Relaxed structures: Fd-3m LaRu2(110) on Fm-3m TiC(100)

2 cells of LaRu2(110) on 9 of TiC(100), with [1-12] along [011]; the film is strained by +3.8% and −2.1% in the plane and −1.0% along its normal. The learned potential PET-MAD placed the film on the substrate, for up to three pairs of terminations. DFT then relaxed up to 6 Å on each side of the interface, with the rest of the substrate held and the rest of the film rigid, and the same atoms of each slab alone.

The interface (54 C, 20 La, 40 Ru and 54 Ti atoms), relaxed in r2SCAN+rVV10:
168
Lattice="-9.1767 0 0 -3.0589 -9.1767 0 0 0 38.4" pbc="T T F"
C -9.178 -6.118 6.601
C -6.119 -6.118 6.601
C -3.06 -6.118 6.601
C -9.178 -3.059 6.601
C -6.119 -3.059 6.601
C -3.06 -3.059 6.601
C -6.119 0 6.601
C -3.06 0 6.601
C -0.001 0 6.601
Ti -10.708 -7.647 6.702
Ti -7.649 -7.647 6.702
Ti -4.59 -7.647 6.702
Ti -7.649 -4.588 6.702
Ti -4.59 -4.588 6.702
Ti -1.531 -4.588 6.702
Ti -7.649 -1.529 6.702
Ti -4.59 -1.529 6.702
Ti -1.531 -1.529 6.702
Ti -9.178 -9.175 8.791
Ti -6.119 -9.175 8.791
Ti -3.06 -9.175 8.791
C -10.708 -7.648 8.775
C -7.649 -7.648 8.775
C -4.59 -7.648 8.775
Ti -9.178 -6.116 8.791
Ti -6.119 -6.116 8.791
Ti -3.06 -6.116 8.791
C -7.649 -4.589 8.775
C -4.59 -4.589 8.775
C -1.531 -4.589 8.775
Ti -9.178 -3.057 8.791
Ti -6.119 -3.057 8.791
Ti -3.06 -3.057 8.791
C -7.649 -1.53 8.775
C -4.59 -1.53 8.775
C -1.531 -1.53 8.775
Ti -10.707 -7.645 10.936
Ti -7.648 -7.645 10.936
Ti -4.589 -7.645 10.936
C -9.177 -6.119 10.928
C -6.118 -6.119 10.928
C -3.059 -6.119 10.928
Ti -7.648 -4.586 10.936
Ti -4.589 -4.586 10.936
Ti -1.53 -4.586 10.936
C -9.177 -3.06 10.928
C -6.118 -3.06 10.928
C -3.059 -3.06 10.928
Ti -7.648 -1.527 10.936
Ti -4.589 -1.527 10.936
Ti -1.53 -1.527 10.936
C -6.118 -0.001 10.928
C -3.059 -0.001 10.928
C 0 -0.001 10.928
C -10.71 -7.644 13.101
C -7.647 -7.647 13.105
C -4.589 -7.645 13.107
Ti -9.175 -6.117 13.084
Ti -6.123 -6.121 13.085
Ti -3.058 -6.118 13.081
C -10.705 -4.587 13.106
C -7.649 -4.591 13.107
C -4.59 -4.588 13.104
Ti -9.179 -3.057 13.086
Ti -6.116 -3.055 13.082
Ti -3.056 -3.051 13.087
C -7.649 -1.53 13.1
C -4.586 -1.527 13.088
C -1.53 -1.528 13.108
Ti -6.11 -0.001 13.089
Ti -3.062 -0.002 13.101
Ti -0.006 -0.001 13.086
Ti -10.709 -7.652 15.209
Ti -4.597 -7.656 15.232
Ti -10.701 -4.583 15.229
Ti -7.649 -4.596 15.224
Ti -4.589 -4.59 15.202
Ti -7.651 -1.527 15.21
Ti -4.583 -1.52 15.24
C -9.185 -9.173 15.251
C -6.106 -9.166 15.283
C -3.063 -9.174 15.284
Ti -7.645 -7.65 15.254
C -9.182 -6.12 15.263
C -6.117 -6.109 15.276
C -3.06 -6.112 15.273
C -9.172 -3.059 15.26
C -6.122 -3.069 15.255
C -3.053 -3.065 15.26
Ti -1.532 -1.525 15.252
Ti -12.225 -9.165 17.348
Ti -9.207 -6.144 17.314
Ti -6.102 -6.096 17.331
Ti -3.067 -6.117 17.311
Ti -6.109 -3.058 17.29
Ti -3.074 -3.074 17.309
Ti -9.132 -3.045 17.313
C -4.599 -1.54 17.333
Ti -6.147 -0.015 17.315
Ti -6.106 -9.147 17.418
C -10.725 -7.659 17.474
C -7.66 -7.645 17.451
C -4.575 -7.616 17.494
C -7.632 -4.584 17.548
C -4.586 -4.585 17.521
C -1.534 -4.598 17.511
C -7.65 -1.534 17.453
C -1.513 -1.539 17.502
Ru -4.64 -1.25 19.279
Ru -7.672 -7.635 19.468
Ru -7.982 -5.072 19.533
Ru -10.367 -4.314 19.507
Ru -1.585 -1.889 19.454
La -10.471 -7.629 20.085
La -4.741 -7 20.109
La -7.633 -1.964 20.072
La -4.446 -3.696 20.173
Ru -2.907 -0.178 20.739
Ru -2.39 -5.136 21.501
Ru -5.416 -0.139 21.514
Ru -6.783 -4.787 21.585
Ru -0.597 -0.378 21.569
La -9.335 -3.2 22.732
Ru -3.049 -7.278 22.803
La -9.134 -6.491 22.812
Ru -6.273 -2.61 22.826
La -3.24 -2.032 22.927
Ru -7.575 -0.337 22.861
La -6.147 -7.712 23.038
Ru -4.593 -4.973 22.957
Ru -2.368 -4.916 24.185
Ru -6.976 -4.808 24.21
Ru -5.468 -0.252 24.209
Ru -0.817 -0.332 24.184
Ru -7.697 -7.231 25.533
Ru -1.58 -2.642 25.533
La -10.771 -7.785 25.581
La -4.653 -6.627 25.582
Ru -9.224 -4.908 25.57
La -4.654 -3.197 25.581
La -7.712 -2.039 25.582
Ru -3.106 -0.32 25.57
Ru -6.975 -4.953 26.849
Ru -2.332 -4.948 26.779
Ru -5.39 -0.36 26.779
Ru -0.857 -0.365 26.849
La -6.12 -7.811 28.17
La -9.209 -6.71 28.178
La -9.178 -3.222 28.17
La -3.091 -2.122 28.178
Ru -4.547 -4.912 28.338
Ru -7.606 -0.324 28.338
Ru -3.009 -7.237 28.387
Ru -6.068 -2.649 28.387
Ru -6.79 -4.883 29.428
Ru -0.673 -0.295 29.428
Ru -2.371 -5.05 29.534
Ru -5.43 -0.462 29.534
Ru -7.591 -7.093 30.835
Ru -8.914 -5.012 30.758
Ru -1.473 -2.505 30.835
Ru -2.796 -0.424 30.758
La -4.826 -6.798 31.115
La -7.885 -2.21 31.115
La -10.499 -7.696 31.19
La -4.381 -3.107 31.19
Ru -1.878 -4.712 31.846
Ru -4.937 -0.124 31.846

The strained slab of Fd-3m LaRu2(110) alone (20 La and 40 Ru atoms), relaxed in r2SCAN+rVV10:
60
Lattice="-9.1767 0 0 -3.0589 -9.1767 0 0 0 25.92" pbc="T T F"
Ru -5.841 -0.611 6.654
La -7.772 -2 6.858
La -5.205 -7.145 7.219
La -10.697 -7.572 7.279
Ru -1.512 -1.816 7.295
Ru -8.154 -5.07 7.376
La -4.449 -3.285 7.436
Ru -7.868 -7.433 7.655
Ru -10.298 -4.1 7.675
Ru -3.385 -0.389 7.754
Ru -2.72 -5.336 8.847
Ru -0.688 -0.224 8.839
Ru -5.715 -0.497 9.134
Ru -6.728 -4.679 9.186
Ru -3.194 -7.318 10.154
La -9.159 -3.049 10.163
Ru -6.107 -2.576 10.221
Ru -7.776 -0.145 10.247
La -9.311 -6.5 10.291
La -3.027 -1.982 10.34
La -6.236 -7.77 10.393
Ru -4.551 -4.846 10.387
Ru -7.033 -4.909 11.681
Ru -2.449 -4.798 11.666
Ru -5.405 -0.239 11.723
Ru -0.832 -0.24 11.705
Ru -7.756 -7.177 13.015
Ru -1.638 -2.589 13.015
La -10.83 -7.732 13.063
La -4.711 -6.574 13.064
Ru -9.282 -4.855 13.052
La -4.712 -3.144 13.063
La -7.77 -1.985 13.064
Ru -3.164 -0.267 13.052
Ru -7.033 -4.899 14.331
Ru -2.39 -4.894 14.261
Ru -5.449 -0.306 14.261
Ru -0.915 -0.311 14.331
La -6.178 -7.757 15.652
La -9.267 -6.657 15.66
La -9.237 -3.169 15.652
La -3.149 -2.068 15.66
Ru -4.605 -4.859 15.819
Ru -7.664 -0.27 15.819
Ru -3.067 -7.184 15.869
Ru -6.126 -2.595 15.869
Ru -6.849 -4.83 16.91
Ru -0.731 -0.241 16.91
Ru -2.429 -4.996 17.016
Ru -5.488 -0.408 17.016
Ru -8.972 -4.958 18.24
Ru -2.854 -0.37 18.24
Ru -7.649 -7.04 18.317
Ru -1.531 -2.451 18.317
La -4.885 -6.745 18.597
La -7.943 -2.156 18.597
La -10.557 -7.642 18.672
La -4.44 -3.054 18.672
Ru -1.936 -4.659 19.328
Ru -4.995 -0.07 19.328

The interface (54 C, 20 La, 40 Ru and 54 Ti atoms), relaxed in r2SCAN+rVV10:
168
Lattice="-9.1767 0 0 -3.0589 -9.1767 0 0 0 38.4" pbc="T T F"
C -9.178 -6.118 6.741
C -6.119 -6.118 6.741
C -3.06 -6.118 6.741
C -9.178 -3.059 6.741
C -6.119 -3.059 6.741
C -3.06 -3.059 6.741
C -6.119 0 6.741
C -3.06 0 6.741
C -0.001 0 6.741
Ti -10.708 -7.647 6.841
Ti -7.649 -7.647 6.841
Ti -4.59 -7.647 6.841
Ti -7.649 -4.588 6.841
Ti -4.59 -4.588 6.841
Ti -1.531 -4.588 6.841
Ti -7.649 -1.529 6.841
Ti -4.59 -1.529 6.841
Ti -1.531 -1.529 6.841
Ti -9.178 -9.175 8.931
Ti -6.119 -9.175 8.931
Ti -3.06 -9.175 8.931
C -10.708 -7.648 8.914
C -7.649 -7.648 8.914
C -4.59 -7.648 8.914
Ti -9.178 -6.116 8.931
Ti -6.119 -6.116 8.931
Ti -3.06 -6.116 8.931
C -7.649 -4.589 8.914
C -4.59 -4.589 8.914
C -1.531 -4.589 8.914
Ti -9.178 -3.057 8.931
Ti -6.119 -3.057 8.931
Ti -3.06 -3.057 8.931
C -7.649 -1.53 8.914
C -4.59 -1.53 8.914
C -1.531 -1.53 8.914
Ti -10.707 -7.645 11.075
Ti -7.648 -7.645 11.075
Ti -4.589 -7.645 11.075
C -9.177 -6.119 11.067
C -6.118 -6.119 11.067
C -3.059 -6.119 11.067
Ti -7.648 -4.586 11.075
Ti -4.589 -4.586 11.075
Ti -1.53 -4.586 11.075
C -9.177 -3.06 11.067
C -6.118 -3.06 11.067
C -3.059 -3.06 11.067
Ti -7.648 -1.527 11.075
Ti -4.589 -1.527 11.075
Ti -1.53 -1.527 11.075
C -6.118 -0.001 11.067
C -3.059 -0.001 11.067
C 0 -0.001 11.067
Ti -9.183 -9.175 13.23
Ti -6.115 -9.174 13.233
C -10.704 -7.648 13.243
C -7.65 -7.645 13.244
Ti -9.17 -6.119 13.229
Ti -6.116 -6.116 13.234
Ti -3.063 -6.118 13.232
C -7.644 -4.59 13.233
C -4.592 -4.591 13.233
C -1.531 -4.589 13.241
Ti -9.174 -3.053 13.23
Ti -6.122 -3.063 13.23
Ti -3.06 -3.058 13.224
C -7.652 -1.528 13.23
C -4.589 -1.528 13.243
C -1.528 -1.524 13.229
Ti -0.003 -0.001 13.232
C -4.59 -7.646 13.252
C -9.175 -9.171 15.415
C -6.124 -9.174 15.405
C -3.061 -9.157 15.418
Ti -10.709 -7.644 15.367
Ti -7.643 -7.649 15.376
Ti -4.592 -7.644 15.396
C -9.177 -6.124 15.414
C -6.116 -6.133 15.431
C -3.055 -6.118 15.4
Ti -10.702 -4.592 15.351
Ti -7.642 -4.598 15.376
Ti -4.584 -4.597 15.373
C -9.18 -3.063 15.381
C -6.115 -3.056 15.39
C -3.062 -3.058 15.387
Ti -7.651 -1.523 15.374
Ti -4.593 -1.527 15.352
Ti -1.538 -1.519 15.37
Ti -9.201 -3.07 17.432
Ti -3.058 -3.055 17.435
Ti -6.1 -3.048 17.443
Ti -12.22 -9.141 17.505
Ti -9.177 -6.119 17.485
Ti -6.134 -6.146 17.54
Ti -3.014 -6.109 17.48
C -7.647 -4.589 17.529
C -4.564 -4.568 17.534
C -7.656 -1.532 17.517
C -1.551 -1.54 17.503
Ti -6.12 -0.002 17.485
Ti -3.095 -0.017 17.489
C -7.667 -7.679 17.645
C -10.694 -7.621 17.646
C -10.694 -4.582 17.618
C -4.603 -1.538 17.634
C -4.591 -7.65 17.7
Ru -4.353 -4.924 19.468
Ru -7.573 -4.501 19.482
Ru -7.803 -1.658 19.463
Ru -1.606 -1.232 19.451
Ru -4.61 -7.684 19.751
La -7.471 -8.119 20.344
La -1.365 -3.774 20.349
La -10.916 -7.176 20.35
La -4.738 -2.366 20.362
Ru -6.094 -5.735 21.052
Ru -9.153 -0.414 21.149
Ru -7.629 -3.042 21.479
Ru -2.384 -0.798 21.912
Ru -8.473 -5.442 22.031
Ru -3.741 -5.194 21.991
Ru -6.8 -0.652 22.076
Ru -3.115 -3.038 23.099
Ru -9.185 -7.632 23.205
Ru -10.734 -5.362 23.289
Ru -4.528 -0.806 23.31
La -3.074 -8.121 23.506
La -6.15 -7.162 23.501
La -6.042 -3.675 23.574
La -9.353 -2.447 23.557
Ru -8.477 -5.402 24.723
Ru -3.794 -5.34 24.71
Ru -6.853 -0.752 24.71
Ru -2.36 -0.814 24.723
La -7.658 -8.232 26.145
Ru -4.584 -7.677 26.097
La -10.716 -7.073 26.146
Ru -6.11 -5.355 26.134
La -1.54 -3.643 26.145
Ru -7.643 -3.089 26.097
La -4.599 -2.485 26.146
Ru -9.169 -0.766 26.134
Ru -8.362 -5.474 27.413
Ru -3.746 -5.414 27.423
Ru -2.244 -0.885 27.413
Ru -6.805 -0.826 27.423
La -2.854 -8.33 28.665
La -5.949 -7.247 28.656
La -5.913 -3.742 28.665
La -9.008 -2.659 28.656
Ru -10.573 -5.379 28.937
Ru -4.455 -0.791 28.937
Ru -8.97 -7.777 29.018
Ru -2.853 -3.189 29.018
Ru -8.194 -5.54 30.047
Ru -2.076 -0.952 30.047
Ru -3.688 -5.499 30.071
Ru -6.747 -0.911 30.071
Ru -5.96 -5.387 31.15
Ru -9.019 -0.798 31.15
Ru -4.443 -7.772 31.253
Ru -7.502 -3.184 31.253
La -10.7 -7.311 31.503
La -4.582 -2.723 31.503
La -6.891 -8.116 31.748
La -9.95 -3.528 31.748

The strained slab of Fd-3m LaRu2(110) alone (20 La and 40 Ru atoms), relaxed in r2SCAN+rVV10:
60
Lattice="-9.1767 0 0 -3.0589 -9.1767 0 0 0 25.6" pbc="T T F"
Ru -7.837 -4.865 6.762
Ru -3.329 -4.803 6.82
Ru -1.709 -0.268 6.766
Ru -6.388 -0.216 6.82
La -7.558 -8.067 7.18
La -1.442 -3.475 7.18
La -10.87 -6.962 7.394
La -4.753 -2.376 7.395
Ru -4.569 -7.375 7.891
Ru -5.813 -5.34 7.882
Ru -7.628 -2.794 7.886
Ru -8.867 -0.758 7.886
Ru -8.532 -5.349 8.994
Ru -2.412 -0.761 8.995
Ru -3.683 -5.024 9.363
Ru -6.739 -0.432 9.363
Ru -9.073 -7.481 10.294
Ru -10.53 -5.172 10.322
Ru -2.952 -2.893 10.292
Ru -4.411 -0.586 10.322
La -3.058 -8.081 10.54
La -6.167 -6.979 10.506
La -6.117 -3.492 10.539
La -9.224 -2.39 10.506
Ru -8.492 -5.32 11.82
Ru -3.809 -5.259 11.808
Ru -6.868 -0.67 11.808
Ru -2.375 -0.732 11.82
La -7.673 -8.15 13.243
Ru -4.599 -7.595 13.195
La -10.731 -6.991 13.244
Ru -6.125 -5.273 13.232
La -1.555 -3.562 13.243
Ru -7.658 -3.007 13.195
La -4.614 -2.403 13.244
Ru -9.184 -0.684 13.232
Ru -8.377 -5.392 14.511
Ru -3.761 -5.332 14.521
Ru -2.259 -0.803 14.511
Ru -6.82 -0.744 14.521
La -2.869 -8.248 15.763
La -5.963 -7.165 15.754
La -5.928 -3.66 15.763
La -9.022 -2.577 15.754
Ru -10.588 -5.297 16.035
Ru -4.47 -0.709 16.035
Ru -8.985 -7.695 16.116
Ru -2.868 -3.107 16.116
Ru -8.209 -5.458 17.144
Ru -2.091 -0.87 17.144
Ru -3.703 -5.417 17.169
Ru -6.762 -0.829 17.169
Ru -5.975 -5.305 18.248
Ru -9.034 -0.717 18.248
Ru -4.458 -7.69 18.351
Ru -7.517 -3.102 18.351
La -10.715 -7.229 18.601
La -4.597 -2.641 18.601
La -6.906 -8.034 18.846
La -9.965 -3.446 18.846

The interface (54 C, 20 La, 40 Ru and 54 Ti atoms), relaxed in r2SCAN+rVV10:
168
Lattice="-9.1767 0 0 -3.0589 -9.1767 0 0 0 38.4" pbc="T T F"
C -9.178 -6.118 6.8
C -6.119 -6.118 6.8
C -3.06 -6.118 6.8
C -9.178 -3.059 6.8
C -6.119 -3.059 6.8
C -3.06 -3.059 6.8
C -6.119 0 6.8
C -3.06 0 6.8
C -0.001 0 6.8
Ti -10.708 -7.647 6.901
Ti -7.649 -7.647 6.901
Ti -4.59 -7.647 6.901
Ti -7.649 -4.588 6.901
Ti -4.59 -4.588 6.901
Ti -1.531 -4.588 6.901
Ti -7.649 -1.529 6.901
Ti -4.59 -1.529 6.901
Ti -1.531 -1.529 6.901
Ti -9.178 -9.175 8.99
Ti -6.119 -9.175 8.99
Ti -3.06 -9.175 8.99
C -10.708 -7.648 8.973
C -7.649 -7.648 8.973
C -4.59 -7.648 8.973
Ti -9.178 -6.116 8.99
Ti -6.119 -6.116 8.99
Ti -3.06 -6.116 8.99
C -7.649 -4.589 8.973
C -4.59 -4.589 8.973
C -1.531 -4.589 8.973
Ti -9.178 -3.057 8.99
Ti -6.119 -3.057 8.99
Ti -3.06 -3.057 8.99
C -7.649 -1.53 8.973
C -4.59 -1.53 8.973
C -1.531 -1.53 8.973
Ti -10.707 -7.645 11.134
Ti -7.648 -7.645 11.134
Ti -4.589 -7.645 11.134
C -9.177 -6.119 11.127
C -6.118 -6.119 11.127
C -3.059 -6.119 11.127
Ti -7.648 -4.586 11.134
Ti -4.589 -4.586 11.134
Ti -1.53 -4.586 11.134
C -9.177 -3.06 11.127
C -6.118 -3.06 11.127
C -3.059 -3.06 11.127
Ti -7.648 -1.527 11.134
Ti -4.589 -1.527 11.134
Ti -1.53 -1.527 11.134
C -6.118 -0.001 11.127
C -3.059 -0.001 11.127
C 0 -0.001 11.127
Ti -9.172 -9.175 13.287
Ti -6.12 -9.173 13.286
Ti -3.061 -9.174 13.281
C -10.707 -7.649 13.303
C -7.648 -7.646 13.305
C -4.589 -7.644 13.303
Ti -9.176 -6.12 13.286
Ti -6.124 -6.118 13.287
Ti -3.058 -6.119 13.281
C -7.65 -4.589 13.306
C -4.59 -4.588 13.3
C -1.529 -4.588 13.305
Ti -9.18 -3.059 13.281
Ti -6.119 -3.058 13.274
Ti -3.057 -3.057 13.281
C -7.647 -1.528 13.3
C -4.587 -1.527 13.306
C -1.531 -1.528 13.305
Ti -10.703 -7.65 15.425
Ti -7.648 -7.646 15.449
Ti -4.593 -7.643 15.425
Ti -10.702 -4.579 15.422
Ti -7.673 -4.599 15.425
Ti -4.586 -4.592 15.407
Ti -7.651 -1.525 15.407
Ti -4.565 -1.517 15.425
Ti -1.536 -1.538 15.422
C -6.114 -9.175 15.455
C -9.182 -6.118 15.455
C -6.126 -6.111 15.484
C -3.054 -6.109 15.477
C -9.183 -3.057 15.452
C -6.119 -3.058 15.452
C -3.054 -3.06 15.451
C -6.111 -0.006 15.484
C -0.007 -0.008 15.477
Ti -6.119 -3.058 17.443
Ti -6.104 -9.143 17.54
Ti -9.193 -6.149 17.542
Ti -6.121 -6.071 17.549
Ti -3.055 -6.107 17.523
Ti -9.175 -3.061 17.523
Ti -3.062 -3.056 17.523
Ti -0.006 -0.01 17.523
C -10.726 -7.673 17.647
C -4.571 -7.62 17.646
Ti -6.117 -0.045 17.55
C -7.648 -7.646 17.702
C -4.606 -4.591 17.665
C -7.631 -1.526 17.665
C -10.691 -4.576 17.801
C -7.673 -4.551 17.769
C -4.564 -1.565 17.771
C -1.546 -1.54 17.799
Ru -7.652 -7.644 19.714
Ru -8.896 -4.984 19.724
Ru -1.536 -3.057 19.699
Ru -3.361 -1.134 19.715
La -10.539 -7.776 20.193
La -4.763 -7.525 20.189
La -4.592 -3.923 20.191
La -7.653 -2.194 20.191
Ru -6.989 -5.533 21.213
Ru -2.13 -5.158 21.196
Ru -0.939 -0.956 21.189
Ru -5.257 -0.584 21.215
Ru -3.07 -7.65 22.669
La -9.182 -3.605 22.666
Ru -6.129 -3.058 22.709
La -3.071 -2.496 22.67
La -6.203 -8.332 22.769
La -9.113 -6.949 22.778
Ru -4.594 -5.456 22.754
Ru -7.662 -0.657 22.755
Ru -2.33 -5.368 23.878
Ru -6.811 -5.293 23.88
Ru -5.456 -0.811 23.879
Ru -0.767 -0.734 23.88
Ru -7.653 -7.662 25.324
Ru -1.535 -3.074 25.324
La -10.727 -8.217 25.372
La -4.609 -7.059 25.373
Ru -9.179 -5.34 25.36
La -4.609 -3.629 25.372
La -7.667 -2.47 25.373
Ru -3.061 -0.752 25.36
Ru -6.958 -5.388 26.629
Ru -2.275 -5.326 26.617
Ru -0.84 -0.799 26.629
Ru -5.334 -0.738 26.617
La -6.114 -8.204 28.115
La -9.194 -7.095 28.113
Ru -4.588 -5.356 28.09
La -9.172 -3.616 28.115
La -3.076 -2.507 28.113
Ru -7.647 -0.768 28.09
Ru -3.062 -7.658 28.152
Ru -6.121 -3.07 28.152
Ru -2.47 -5.508 29.322
Ru -6.716 -5.217 29.317
Ru -5.529 -0.92 29.322
Ru -0.598 -0.628 29.317
Ru -7.638 -7.667 30.69
Ru -9.178 -5.362 30.695
Ru -1.52 -3.079 30.69
Ru -3.061 -0.774 30.695
La -10.557 -8.119 31.17
La -4.733 -7.199 31.174
La -4.439 -3.53 31.17
La -7.792 -2.611 31.174
Ru -6.968 -5.477 31.689
Ru -2.225 -5.276 31.689
Ru -0.851 -0.888 31.689
Ru -5.284 -0.688 31.689

The strained slab of Fd-3m LaRu2(110) alone (20 La and 40 Ru atoms), relaxed in r2SCAN+rVV10:
60
Lattice="-9.1767 0 0 -3.0589 -9.1767 0 0 0 25.6" pbc="T T F"
La -9.968 -8.21 6.809
La -8.009 -2.659 6.822
La -4.42 -7.327 6.916
La -4.344 -3.637 6.886
Ru -7.36 -7.671 7.398
Ru -3.072 -0.771 7.399
Ru -9.058 -5.364 7.479
Ru -1.635 -3.081 7.451
Ru -2.192 -5.461 8.278
Ru -6.731 -5.374 8.259
Ru -5.31 -0.966 8.319
Ru -0.644 -0.789 8.256
Ru -2.942 -7.637 9.495
Ru -6.142 -3.121 9.47
Ru -4.548 -5.406 9.642
Ru -7.617 -0.783 9.565
La -5.989 -8.255 9.858
La -9.089 -7.116 9.884
La -9.122 -3.638 9.883
La -3.062 -2.538 9.898
Ru -2.383 -5.419 11.009
Ru -6.759 -5.269 11.015
Ru -5.44 -0.812 11.004
Ru -0.663 -0.671 10.997
Ru -7.655 -7.651 12.408
Ru -9.181 -5.328 12.445
Ru -1.537 -3.062 12.408
Ru -3.063 -0.74 12.445
La -10.729 -8.205 12.456
La -4.611 -7.047 12.457
La -4.611 -3.617 12.456
La -7.669 -2.458 12.457
Ru -6.96 -5.375 13.714
Ru -2.277 -5.314 13.702
Ru -0.842 -0.787 13.714
Ru -5.336 -0.726 13.702
La -6.116 -8.192 15.2
Ru -3.064 -7.646 15.237
La -9.196 -7.083 15.197
Ru -4.59 -5.344 15.175
La -9.175 -3.604 15.2
Ru -6.123 -3.058 15.237
La -3.078 -2.495 15.197
Ru -7.649 -0.756 15.175
Ru -2.472 -5.496 16.406
Ru -6.718 -5.205 16.401
Ru -5.531 -0.908 16.406
Ru -0.6 -0.616 16.401
Ru -7.64 -7.655 17.774
Ru -9.18 -5.35 17.779
Ru -1.522 -3.067 17.774
Ru -3.063 -0.762 17.779
La -10.559 -8.107 18.255
La -4.735 -7.187 18.259
La -4.441 -3.518 18.255
La -7.794 -2.599 18.259
Ru -6.97 -5.465 18.774
Ru -2.227 -5.264 18.773
Ru -0.852 -0.876 18.774
Ru -5.286 -0.676 18.773
